Relaxed structures from a DFT study of interstitial H near the interface of Si3N4 on the polar faces of GaN

They can include metastable forms and reference structures, such as a clean host or a free molecule. Learned potentials proposed many of the starting structures, and made any amorphous part.

A periodic cell (Ga75H22N146Si50, charge +1), relaxed in r2SCAN:
293
Lattice="11.4786 0 0 -0.4415 11.4701 0 -0.2932 -0.2245 23.9293" pbc="T T T"
H 7.243 10.299 0.014
N 10.172 1.227 0.44
N 0.036 6.632 0.54
N 9.183 4.407 0.683
N 6.991 1.967 0.785
N 3.836 2.716 0.834
N 0.759 3.572 0.834
N 6.133 4.985 0.758
N 3.061 5.779 0.85
N 2.173 8.862 0.814
N 10.542 9.641 0.767
N 4.3 11.092 0.778
N 1.688 0.446 0.857
N 8.304 7.359 0.917
N 5.266 8.08 0.883
N 7.418 10.403 1.002
Ga 8.729 2.51 1.25
Ga 10.13 7.834 1.34
Ga 9.225 10.972 1.315
Ga 6.543 0.276 1.446
Ga 0.335 1.746 1.402
Ga 5.703 3.184 1.406
Ga 10.945 4.89 1.418
Ga 4.755 6.263 1.41
Ga 1.786 7.024 1.361
Ga 0.828 10.115 1.407
Ga 3.456 0.927 1.489
Ga 2.584 4.098 1.464
Ga 7.845 5.565 1.456
Ga 3.928 9.333 1.49
Ga 6.999 8.613 1.555
N 0.366 1.734 3.331
N 8.801 2.506 3.262
N 10.97 4.833 3.335
N 1.693 7.097 3.341
N 10.111 7.853 3.3
N 0.821 10.145 3.337
N 9.222 10.94 3.289
N 6.532 0.2 3.394
N 3.463 0.947 3.4
N 5.654 3.26 3.361
N 2.571 4.005 3.4
N 7.877 5.552 3.374
N 4.815 6.319 3.376
N 3.91 9.367 3.404
N 7.003 8.615 3.456
Ga 1.683 0.454 4.026
Ga 10.084 1.235 3.998
Ga 7.014 1.999 3.964
Ga 3.904 2.747 4.034
Ga 0.807 3.521 4.005
Ga 9.211 4.271 3.983
Ga 6.104 5.034 4.02
Ga 3.027 5.813 3.986
Ga -0.051 6.605 4.016
Ga 8.353 7.337 4.016
Ga 2.128 8.863 4.022
Ga 10.526 9.649 3.976
Ga 7.455 10.427 4.008
Ga 5.232 8.082 4.058
Ga 4.351 11.153 4.061
N 7.009 1.989 5.926
N 0.81 3.509 5.949
N 9.216 4.276 5.928
N 3.022 5.807 5.943
N 10.534 9.65 5.926
N 1.688 0.458 5.967
N 10.096 1.225 5.95
N 3.902 2.743 5.973
N 6.115 5.034 5.956
N -0.064 6.584 5.956
N 8.345 7.347 5.951
N 5.227 8.098 5.986
N 2.128 8.88 5.96
N 7.456 10.416 5.953
N 4.343 11.163 5.994
Ga 6.563 0.21 6.603
Ga 3.451 0.968 6.633
Ga 0.378 1.736 6.636
Ga 8.764 2.495 6.589
Ga 5.676 3.246 6.595
Ga 2.578 4.026 6.605
Ga 10.98 4.791 6.593
Ga 7.885 5.555 6.565
Ga 4.785 6.301 6.602
Ga 1.713 7.087 6.595
Ga 10.104 7.879 6.602
Ga 7.005 8.626 6.578
Ga 3.896 9.372 6.614
Ga 0.809 10.149 6.633
Ga 9.217 10.912 6.612
N 8.761 2.497 8.535
N 5.668 3.237 8.54
N 10.995 4.791 8.539
N 7.882 5.566 8.497
N 4.79 6.289 8.543
N 1.719 7.09 8.531
N 10.111 7.906 8.546
N 6.998 8.627 8.517
N 3.893 9.357 8.547
N 6.549 0.194 8.557
N 3.447 0.968 8.578
N 0.39 1.728 8.598
N 2.578 4.019 8.556
N 0.818 10.149 8.593
N 9.217 10.909 8.566
Ga 9.207 4.301 9.13
Ga -0.052 6.602 9.14
Ga 8.336 7.355 9.122
Ga 5.236 8.083 9.142
Ga 10.087 1.227 9.2
Ga 6.994 1.979 9.191
Ga 3.9 2.752 9.222
Ga 0.835 3.516 9.247
Ga 6.131 5.018 9.159
Ga 3.015 5.801 9.201
Ga 2.136 8.859 9.227
Ga 7.446 10.397 9.189
Ga 4.32 11.141 9.18
Ga 1.709 0.443 9.29
Ga 10.546 9.68 9.289
N 8.347 7.376 11.034
N 10.065 1.241 11.136
N 9.2 4.339 11.05
N 6.144 4.984 11.106
N 3.007 5.8 11.143
N -0.057 6.634 11.056
N 5.248 8.046 11.075
N 4.279 11.092 11.112
N 6.995 1.959 11.155
N 3.898 2.756 11.172
N 0.83 3.526 11.239
N 2.148 8.831 11.179
N 7.432 10.393 11.154
N 1.72 0.427 11.268
N 10.556 9.742 11.316
Ga 6.478 0.153 11.715
Ga 8.775 2.563 11.699
Ga 10.962 4.867 11.654
Ga 7.873 5.622 11.716
Ga 4.799 6.25 11.705
Ga 10.094 7.896 11.733
Ga 7.001 8.586 11.703
Ga 5.671 3.217 11.777
Ga 1.677 7.048 11.817
Ga 3.935 9.281 11.753
Ga 3.493 0.963 11.866
Ga 0.352 1.71 11.856
Ga 2.606 4.051 11.926
Ga 9.128 10.999 11.871
Ga 0.931 10.102 12.011
H 3.77 1.118 13.446
H 0.208 1.517 13.392
N 6.104 -0.016 13.545
N 8.947 2.945 13.55
N 10.796 5.195 13.585
N 8.084 5.771 13.631
N 5.015 6.095 13.6
N 10.001 7.816 13.629
N 6.986 8.278 13.592
N 1.405 7.119 13.739
N 4.062 8.674 13.743
N 2.955 4.266 13.799
N 9.028 -0.015 13.93
N 5.583 3.127 13.864
H -0.012 4.53 14.002
N 1.571 9.808 13.957
H 6.555 3.375 14.087
Si 9.151 4.567 14.081
Si 8.404 7.414 14.147
H 4.267 9.612 14.124
Si 5.499 7.603 14.193
Si -0.215 6.83 14.263
H 0.448 2.654 14.449
Si 4.561 4.641 14.354
Si 2.387 8.328 14.479
H 9.326 10.956 14.478
Si 5.598 1.317 14.57
Si 6.962 11.162 14.615
Si 8.835 1.706 14.709
N 0.553 3.39 15.153
Si 0.897 10.589 15.249
N 7.256 1.361 15.277
Si 2.178 3.894 15.266
N 1.522 0.796 15.506
N 9.205 4.32 15.748
N 10.671 10.634 15.674
N 4.657 0.445 15.902
N 10.095 1.826 15.91
N 3.37 2.727 15.85
N 5.696 7.636 15.905
N 8.472 7.849 15.855
N 6.592 10.162 15.927
N -0.383 6.779 16.014
N 4.715 4.821 16.087
Si 10.614 3.45 16.171
N 2.807 8.032 16.169
Si -0.102 0.795 16.274
Si 3.023 1.164 16.278
H 9.045 5.11 16.359
N 1.958 5.242 16.399
Si 7.041 8.575 16.439
Si 9.808 7.573 16.894
Si 4.379 7.915 16.9
N 1.291 10.019 16.894
Si 5.272 10.851 16.913
Si 4.544 3.329 16.979
H 6.422 2.042 17.059
Si 0.504 5.741 17.149
Si 3.453 5.381 17.201
Si -0.363 10.186 17.293
N 4.252 9.565 17.534
N 11.075 4.197 17.615
Si 2.515 9.157 17.595
N 5.7 2.346 17.72
H 6.808 6.036 17.842
N 2.597 1.337 17.931
N 10.306 8.904 17.939
N -0.143 0.304 18.001
N 9.398 6.424 18.088
N 4.067 6.686 18.102
N 6.859 0.105 18.172
N 3.504 3.989 18.202
N 7.089 8.752 18.154
H 2.033 0.601 18.33
H 8.753 2.127 18.625
N 0.608 6.734 18.59
Si 7.928 5.981 18.794
Si 2.674 2.719 18.932
Si 7.375 10.344 18.877
Si 10.062 3.875 19.048
Si 5.927 1.26 19.146
N 9.638 2.192 19.123
N 8.355 4.415 19.336
N 2.113 8.837 19.334
Si 10.357 0.67 19.404
Si 10.568 6.499 19.368
N 8.98 10.656 19.506
Si 10.113 9.281 19.639
Si 6.504 8.112 19.717
Si 4.278 6.267 19.822
Si 1.609 7.255 19.936
N 4.981 -0.072 19.959
N 1.298 3.018 19.968
N 3.794 2.296 20.142
N 10.927 4.965 20.079
N 5.43 4.894 20.172
N 2.566 5.847 20.273
N 7.502 6.851 20.252
N 9.907 7.758 20.319
N 4.897 7.913 20.276
N 6.642 9.743 20.318
N 6.395 2.463 20.369
Si 7.115 4.028 20.432
N 2.138 0.305 20.515
Si 1.126 4.648 20.605
N -0.026 9.875 20.599
Si 1.719 10.047 20.574
Si 4.895 3.359 20.749
Si 3.772 0.73 20.793
Si 4.786 9.723 20.799
Si 1.123 1.591 21.034
N 10.985 0.926 21.132
H -0.388 10.697 21.098
Si 8.699 7.365 21.467
H 0.163 8.217 21.521
N 0.712 7.357 21.566
N 3.138 9.867 21.68
Si 7.269 10.084 21.912
N 8.362 0.281 22.151
N 7.362 4.296 22.173
N 0.782 4.812 22.322
N 8.219 8.742 22.324
N 4.518 3.632 22.413
N 9.551 6.019 22.365
N 5.538 10.136 22.408
H 7.558 0.82 22.496
N 4.056 0.923 22.482
Si 9.796 1.259 22.477
N 10.114 3.028 22.52
N 1.65 2.247 22.56
H 5.49 6.122 22.56
Si -0.157 6.226 22.642
Si 8.964 4.396 22.833
Si 5.788 4.726 22.934
Si 3.438 2.408 23.037
Si 0.367 3.343 23.036
Si 4.063 10.816 22.95
H 1.937 8.621 23.721
H 10.161 9.387 23.675
H 1.44 0.308 23.77
H 7.955 7.291 23.835
H 5.014 7.91 23.793

A periodic cell (Ga75H22N146Si50, charge +1), relaxed in r2SCAN:
293
Lattice="11.4786 0 0 -0.4415 11.4701 0 -0.2932 -0.2245 23.9293" pbc="T T T"
H 7.236 10.325 0.019
N 10.156 1.235 0.444
N 0.043 6.631 0.539
N 9.184 4.415 0.688
N 1.69 0.508 0.765
N 6.989 1.979 0.786
N 3.86 2.731 0.848
N 0.751 3.565 0.838
N 6.142 5.001 0.761
N 3.061 5.795 0.845
N 2.17 8.883 0.814
N 10.547 9.658 0.764
N 4.301 11.101 0.783
N 8.315 7.375 0.921
N 5.267 8.091 0.889
N 7.414 10.417 1.008
Ga 8.732 2.512 1.26
Ga 10.146 7.859 1.342
Ga 0.849 10.223 1.344
Ga 9.226 10.977 1.321
Ga 0.365 1.698 1.412
Ga 5.725 3.202 1.44
Ga 10.946 4.894 1.431
Ga 4.754 6.277 1.415
Ga 1.789 7.05 1.363
Ga 6.533 0.288 1.456
Ga 3.389 0.914 1.473
Ga 2.582 4.112 1.458
Ga 7.856 5.585 1.465
Ga 3.922 9.345 1.497
Ga 7.001 8.626 1.558
N 8.798 2.516 3.269
N 10.97 4.844 3.342
N 1.696 7.106 3.342
N 10.115 7.863 3.301
N 0.823 10.158 3.318
N 9.221 10.95 3.293
N 6.534 0.212 3.401
N 3.47 0.961 3.401
N 0.356 1.749 3.351
N 5.66 3.276 3.379
N 2.571 4.015 3.395
N 7.88 5.565 3.38
N 4.816 6.328 3.379
N 3.912 9.377 3.409
N 7.005 8.624 3.459
Ga 1.685 0.462 4.011
Ga 10.084 1.245 4.005
Ga 7.016 2.006 3.976
Ga 3.902 2.752 4.032
Ga 0.807 3.527 4.007
Ga 9.212 4.28 3.989
Ga 6.107 5.05 4.029
Ga 3.026 5.822 3.986
Ga -0.047 6.618 4.017
Ga 8.359 7.352 4.018
Ga 2.12 8.882 4.011
Ga 10.541 9.664 3.965
Ga 7.457 10.437 4.011
Ga 5.232 8.094 4.06
Ga 4.347 11.168 4.061
N 7.01 1.997 5.936
N 9.217 4.283 5.934
N 3.023 5.815 5.944
N 10.536 9.659 5.923
N 1.69 0.467 5.966
N 10.095 1.233 5.958
N 3.904 2.753 5.975
N 0.812 3.519 5.953
N 6.118 5.044 5.963
N -0.063 6.593 5.958
N 8.348 7.356 5.954
N 5.228 8.105 5.989
N 2.129 8.889 5.957
N 7.457 10.424 5.957
N 4.344 11.171 5.997
Ga 6.562 0.216 6.605
Ga 3.45 0.976 6.63
Ga 0.381 1.742 6.632
Ga 8.765 2.503 6.595
Ga 5.676 3.255 6.598
Ga 2.579 4.034 6.606
Ga 10.982 4.799 6.595
Ga 7.888 5.564 6.568
Ga 4.785 6.31 6.604
Ga 1.715 7.098 6.593
Ga 10.107 7.89 6.601
Ga 7.006 8.633 6.58
Ga 3.894 9.38 6.612
Ga 0.811 10.159 6.628
Ga 9.22 10.918 6.612
N 8.762 2.503 8.542
N 5.669 3.243 8.544
N 10.995 4.797 8.543
N 7.883 5.572 8.501
N 4.79 6.295 8.547
N 1.72 7.096 8.532
N 10.113 7.912 8.547
N 6.999 8.633 8.519
N 3.893 9.363 8.548
N 6.55 0.2 8.561
N 3.448 0.974 8.579
N 0.392 1.734 8.599
N 2.58 4.025 8.559
N 0.82 10.156 8.594
N 9.218 10.914 8.569
Ga 9.208 4.307 9.132
Ga -0.051 6.608 9.139
Ga 8.338 7.361 9.123
Ga 5.236 8.089 9.143
Ga 10.089 1.232 9.199
Ga 6.995 1.984 9.192
Ga 3.9 2.758 9.221
Ga 0.836 3.521 9.246
Ga 6.131 5.024 9.159
Ga 3.015 5.807 9.201
Ga 2.137 8.865 9.225
Ga 7.447 10.402 9.189
Ga 4.32 11.146 9.178
Ga 1.711 0.449 9.289
Ga 10.549 9.685 9.288
N 8.348 7.379 11.037
N 10.067 1.244 11.138
N 9.2 4.341 11.054
N 6.145 4.987 11.108
N 3.007 5.804 11.145
N -0.057 6.638 11.058
N 5.248 8.049 11.078
N 4.279 11.096 11.113
N 6.995 1.961 11.159
N 3.899 2.76 11.175
N 0.83 3.529 11.241
N 2.149 8.835 11.181
N 7.433 10.395 11.156
N 1.723 0.432 11.271
N 10.558 9.745 11.319
Ga 6.479 0.154 11.715
Ga 8.776 2.565 11.699
Ga 10.963 4.87 11.653
Ga 7.874 5.625 11.716
Ga 4.799 6.252 11.705
Ga 10.095 7.9 11.734
Ga 7.001 8.588 11.705
Ga 5.672 3.22 11.776
Ga 1.678 7.052 11.816
Ga 3.935 9.284 11.752
Ga 3.497 0.968 11.865
Ga 0.353 1.714 11.856
Ga 2.606 4.054 11.925
Ga 9.129 11.001 11.868
Ga 0.932 10.106 12.01
H 0.209 1.516 13.393
N 6.101 -0.024 13.546
H 3.791 1.125 13.45
N 8.945 2.944 13.554
N 10.795 5.194 13.586
N 8.084 5.771 13.633
N 5.013 6.093 13.602
N 10.001 7.816 13.632
N 6.986 8.277 13.596
N 1.406 7.119 13.74
N 4.061 8.673 13.745
N 2.955 4.262 13.801
N 9.023 -0.016 13.933
N 5.581 3.126 13.866
H -0.011 4.529 14
N 1.572 9.809 13.962
H 6.553 3.371 14.091
Si 9.151 4.566 14.082
Si 8.404 7.413 14.147
H 4.267 9.611 14.125
Si 5.497 7.601 14.193
Si -0.214 6.829 14.262
H 0.444 2.652 14.445
Si 4.561 4.638 14.354
Si 2.387 8.328 14.479
H 9.321 10.955 14.478
Si 5.587 1.312 14.563
Si 6.957 11.158 14.616
Si 8.828 1.703 14.709
N 0.552 3.385 15.152
N 7.248 1.358 15.277
Si 2.176 3.888 15.264
Si 0.896 10.586 15.254
N 1.518 0.794 15.515
N 10.67 10.628 15.679
N 9.207 4.32 15.75
N 4.651 0.438 15.906
N 10.09 1.822 15.912
N 3.367 2.721 15.854
N 5.694 7.63 15.907
N 8.472 7.845 15.858
N 6.589 10.156 15.928
N -0.382 6.774 16.015
N 4.713 4.815 16.091
Si 10.613 3.445 16.169
N 2.805 8.029 16.172
Si -0.108 0.791 16.277
Si 3.02 1.159 16.283
H 9.049 5.111 16.36
N 1.957 5.235 16.4
Si 7.039 8.569 16.439
Si 9.81 7.569 16.893
Si 4.377 7.911 16.9
N 1.291 10.019 16.902
Si 5.268 10.844 16.912
Si 4.542 3.322 16.979
H 6.415 2.033 17.054
Si 0.504 5.735 17.148
Si 3.451 5.374 17.201
Si -0.363 10.181 17.297
N 4.251 9.559 17.539
N 11.078 4.185 17.617
Si 2.513 9.151 17.597
N 5.698 2.339 17.721
H 6.811 6.03 17.835
N 2.595 1.333 17.94
N 10.309 8.896 17.942
N -0.15 0.299 18.007
N 9.403 6.418 18.086
N 4.061 6.681 18.103
N 6.862 0.098 18.172
N 3.502 3.982 18.206
N 7.084 8.741 18.155
H 2.033 0.594 18.333
H 8.754 2.125 18.596
N 0.61 6.723 18.59
Si 7.93 5.98 18.788
Si 2.681 2.712 18.942
Si 7.369 10.331 18.877
Si 10.058 3.866 19.045
Si 5.937 1.253 19.144
N 9.626 2.184 19.119
N 8.359 4.414 19.332
N 2.11 8.827 19.339
Si 10.334 0.657 19.401
Si 10.57 6.488 19.369
N 8.973 10.64 19.506
Si 10.113 9.27 19.641
Si 6.5 8.102 19.72
Si 4.278 6.263 19.82
Si 1.609 7.244 19.936
N 4.983 -0.069 19.957
N 1.31 3.002 20.009
N 10.931 4.951 20.078
N 3.79 2.299 20.162
N 5.435 4.896 20.161
N 7.504 6.843 20.249
N 2.565 5.831 20.274
N 9.911 7.746 20.32
N 4.892 7.905 20.279
N 6.634 9.734 20.319
N 6.401 2.465 20.364
Si 7.123 4.03 20.431
N 2.138 0.296 20.513
Si 1.125 4.643 20.608
N -0.027 9.863 20.604
Si 1.717 10.035 20.581
Si 4.908 3.363 20.731
Si 3.774 0.726 20.795
Si 4.785 9.721 20.801
Si 1.086 1.553 20.991
N 10.959 0.913 21.127
H -0.396 10.663 21.128
Si 8.703 7.354 21.468
H 0.165 8.192 21.527
N 0.717 7.334 21.566
N 3.138 9.875 21.678
Si 7.261 10.069 21.916
N 8.348 0.267 22.152
N 7.366 4.304 22.171
N 0.793 4.777 22.326
N 8.215 8.729 22.319
N 4.555 3.65 22.404
N 9.562 6.009 22.363
N 5.531 10.126 22.409
H 7.546 0.797 22.515
N 4.079 0.922 22.48
Si 9.775 1.242 22.501
N 10.09 3.021 22.517
N 1.593 2.151 22.604
H 5.505 6.14 22.554
Si -0.146 6.212 22.653
Si 8.959 4.401 22.844
Si 5.814 4.752 22.943
Si 4.059 10.803 22.965
Si 3.589 2.415 23.077
Si 0.3 3.346 23.059
H 1.496 1.307 23.275
H 1.95 8.638 23.722
H 10.157 9.41 23.673
H 7.963 7.311 23.84
H 5.012 7.924 23.799

A periodic cell (Ga75H22N146Si50, charge +1), relaxed in r2SCAN:
293
Lattice="11.4786 0 0 -0.4415 11.4701 0 -0.2932 -0.2245 23.9293" pbc="T T T"
H 7.293 10.284 0.014
N 10.171 1.23 0.435
N 0.037 6.63 0.543
N 9.184 4.404 0.682
N 1.724 0.435 0.779
N 6.99 1.959 0.769
N 3.833 2.73 0.843
N 0.764 3.568 0.831
N 6.142 4.977 0.767
N 3.064 5.774 0.847
N 2.179 8.853 0.825
N 10.555 9.64 0.776
N 4.313 11.078 0.779
N 8.315 7.357 0.925
N 5.275 8.072 0.892
N 7.433 10.399 1.005
Ga 8.739 2.498 1.25
Ga 0.421 1.673 1.344
Ga 9.247 10.97 1.321
Ga 5.705 3.172 1.418
Ga 10.949 4.875 1.424
Ga 4.756 6.256 1.421
Ga 1.789 7.026 1.365
Ga 10.145 7.845 1.351
Ga 0.859 10.188 1.375
Ga 6.553 0.268 1.451
Ga 3.385 0.908 1.484
Ga 2.573 4.102 1.488
Ga 7.856 5.564 1.468
Ga 3.924 9.319 1.508
Ga 7.01 8.611 1.562
N 0.371 1.735 3.317
N 8.801 2.503 3.26
N 10.972 4.83 3.338
N 1.7 7.09 3.346
N 10.116 7.849 3.308
N 0.827 10.132 3.344
N 9.23 10.938 3.293
N 6.542 0.196 3.394
N 3.482 0.949 3.409
N 5.662 3.258 3.367
N 2.574 4.005 3.415
N 7.881 5.551 3.381
N 4.819 6.314 3.383
N 3.917 9.363 3.415
N 7.009 8.612 3.461
Ga 1.687 0.45 4.002
Ga 10.101 1.237 3.986
Ga 7.021 1.994 3.968
Ga 3.909 2.74 4.038
Ga 0.805 3.505 4.001
Ga 9.215 4.266 3.985
Ga 6.109 5.031 4.025
Ga 3.029 5.811 3.996
Ga -0.045 6.602 4.018
Ga 8.361 7.337 4.021
Ga 2.125 8.863 4.022
Ga 10.542 9.649 3.974
Ga 7.466 10.426 4.01
Ga 5.239 8.08 4.063
Ga 4.356 11.155 4.062
N 10.101 1.226 5.947
N 7.013 1.987 5.93
N 9.22 4.274 5.931
N 10.538 9.649 5.93
N 1.694 0.459 5.962
N 3.908 2.744 5.979
N 0.814 3.509 5.951
N 6.12 5.033 5.961
N 3.027 5.807 5.951
N -0.06 6.583 5.96
N 8.35 7.346 5.956
N 5.233 8.096 5.991
N 2.134 8.877 5.966
N 7.461 10.415 5.956
N 4.349 11.161 5.998
Ga 6.567 0.209 6.603
Ga 3.453 0.967 6.627
Ga 0.384 1.732 6.629
Ga 8.771 2.492 6.587
Ga 5.68 3.245 6.597
Ga 2.58 4.024 6.604
Ga 10.985 4.789 6.592
Ga 7.891 5.554 6.565
Ga 4.79 6.3 6.605
Ga 1.716 7.088 6.597
Ga 10.11 7.88 6.601
Ga 7.011 8.626 6.579
Ga 3.899 9.371 6.614
Ga 0.815 10.152 6.626
Ga 9.224 10.913 6.608
N 8.765 2.497 8.537
N 5.672 3.238 8.544
N 10.998 4.792 8.541
N 7.885 5.567 8.499
N 4.793 6.29 8.548
N 1.722 7.091 8.536
N 10.115 7.907 8.549
N 7.002 8.629 8.519
N 6.553 0.196 8.56
N 3.451 0.969 8.578
N 0.395 1.729 8.598
N 2.581 4.02 8.559
N 3.896 9.358 8.55
N 0.823 10.152 8.594
N 9.221 10.912 8.566
Ga 9.21 4.302 9.128
Ga -0.05 6.603 9.139
Ga 8.34 7.356 9.121
Ga 5.239 8.084 9.141
Ga 10.091 1.229 9.197
Ga 6.999 1.98 9.189
Ga 3.902 2.753 9.218
Ga 0.837 3.516 9.244
Ga 6.134 5.019 9.157
Ga 3.017 5.802 9.2
Ga 2.139 8.861 9.225
Ga 7.45 10.398 9.186
Ga 4.323 11.143 9.176
Ga 1.713 0.446 9.288
Ga 10.551 9.682 9.284
N 8.349 7.38 11.035
N 10.069 1.245 11.136
N 9.201 4.341 11.051
N 6.145 4.988 11.107
N 3.008 5.803 11.145
N -0.056 6.637 11.058
N 5.249 8.049 11.076
N 4.28 11.096 11.111
N 6.997 1.961 11.157
N 3.9 2.761 11.174
N 0.831 3.529 11.24
N 2.149 8.835 11.181
N 7.435 10.395 11.153
N 1.726 0.433 11.274
N 10.559 9.746 11.316
Ga 6.482 0.154 11.71
Ga 8.777 2.566 11.696
Ga 10.963 4.87 11.651
Ga 7.875 5.625 11.712
Ga 4.801 6.253 11.702
Ga 10.096 7.901 11.73
Ga 7.001 8.589 11.701
Ga 3.935 9.284 11.748
Ga 5.674 3.222 11.773
Ga 1.679 7.052 11.815
Ga 3.501 0.969 11.861
Ga 0.354 1.715 11.856
Ga 2.605 4.055 11.923
Ga 9.131 11.001 11.864
Ga 0.932 10.107 12.008
H 0.209 1.523 13.394
N 6.099 -0.024 13.54
H 3.816 1.137 13.452
N 8.943 2.95 13.55
N 10.793 5.2 13.585
N 8.081 5.777 13.629
N 5.012 6.1 13.6
N 9.999 7.822 13.629
N 6.983 8.283 13.593
N 1.404 7.125 13.74
N 4.058 8.678 13.743
N 2.951 4.27 13.801
N 9.02 -0.008 13.932
N 5.579 3.134 13.861
H -0.014 4.536 14
N 1.57 9.816 13.961
H 6.55 3.377 14.09
Si 9.148 4.572 14.077
Si 8.401 7.419 14.142
H 4.266 9.618 14.119
Si 5.494 7.608 14.19
Si -0.217 6.836 14.26
H 0.443 2.66 14.446
Si 4.559 4.646 14.351
Si 5.576 1.315 14.548
Si 2.384 8.335 14.477
H 9.318 10.964 14.477
Si 6.954 11.167 14.612
Si 8.823 1.711 14.706
N 0.549 3.393 15.154
N 7.239 1.366 15.27
Si 2.174 3.898 15.265
Si 0.892 10.595 15.251
N 1.516 0.802 15.515
N 9.198 4.327 15.745
N 10.665 10.64 15.675
N 4.646 0.444 15.9
N 10.084 1.832 15.911
N 3.367 2.73 15.852
N 5.689 7.642 15.906
N 8.468 7.855 15.852
N 6.585 10.166 15.926
N -0.385 6.785 16.014
N 4.711 4.826 16.087
Si 10.607 3.456 16.166
N 2.804 8.04 16.172
Si -0.113 0.801 16.274
Si 3.019 1.167 16.28
H 9.044 5.12 16.353
N 1.954 5.243 16.405
Si 7.036 8.579 16.433
Si 9.804 7.579 16.889
Si 4.375 7.922 16.902
N 1.283 10.025 16.898
Si 5.262 10.852 16.903
H 6.407 2.032 17.034
Si 4.543 3.333 16.973
Si 0.498 5.744 17.148
Si 3.452 5.385 17.201
Si -0.37 10.192 17.293
N 4.246 9.572 17.547
N 11.066 4.203 17.61
Si 2.506 9.161 17.593
N 5.702 2.348 17.71
H 6.796 6.044 17.834
N 2.604 1.336 17.942
N 10.298 8.909 17.938
N -0.15 0.31 18.003
N 9.389 6.43 18.081
N 4.063 6.691 18.105
N 7.085 8.754 18.15
N 6.854 0.106 18.168
N 3.511 3.991 18.205
H 1.983 0.627 18.305
H 8.766 2.128 18.568
N 0.599 6.736 18.591
Si 7.919 5.986 18.783
Si 2.657 2.734 18.926
Si 7.372 10.345 18.868
Si 10.051 3.878 19.041
Si 5.953 1.275 19.132
N 9.624 2.196 19.112
N 8.342 4.419 19.324
N 2.1 8.841 19.337
Si 10.347 0.678 19.407
Si 10.555 6.503 19.364
N 8.97 10.662 19.505
Si 10.1 9.284 19.638
Si 6.502 8.114 19.713
Si 4.266 6.275 19.823
N 1.266 3.029 19.936
Si 1.595 7.257 19.94
N 4.997 -0.036 19.989
N 10.907 4.97 20.075
N 3.751 2.317 20.178
N 5.417 4.901 20.174
N 7.492 6.849 20.247
N 2.558 5.852 20.274
N 9.894 7.76 20.313
N 4.892 7.924 20.276
N 6.633 9.751 20.31
N 6.384 2.475 20.358
Si 7.112 4.042 20.432
N 2.1 0.302 20.491
Si 1.102 4.655 20.602
N -0.049 9.877 20.608
Si 1.689 10.038 20.572
Si 3.722 0.727 20.725
Si 4.891 3.365 20.736
Si 4.791 9.731 20.785
Si 1.097 1.617 21.02
N 10.973 0.939 21.126
H -0.404 10.7 21.111
Si 8.693 7.362 21.466
H 0.15 8.227 21.518
N 0.701 7.369 21.564
N 3.139 9.872 21.671
Si 7.287 10.096 21.898
N 8.364 0.285 22.147
N 7.367 4.293 22.17
N 0.767 4.832 22.315
N 8.209 8.744 22.311
N 4.565 3.578 22.419
N 9.544 6.026 22.366
N 5.548 10.16 22.39
N 3.788 0.844 22.527
Si 9.802 1.258 22.5
N 1.659 2.323 22.515
N 10.117 3.034 22.516
H 7.574 0.802 22.552
H 5.467 6.089 22.558
Si -0.164 6.242 22.653
H 2.836 0.495 22.771
Si 8.97 4.397 22.839
Si 0.357 3.365 23.043
Si 5.81 4.709 22.954
Si 4.08 10.72 22.982
Si 3.382 2.509 23.065
H 1.943 8.613 23.733
H 10.187 9.4 23.684
H 7.968 7.278 23.844
H 5.017 7.886 23.802
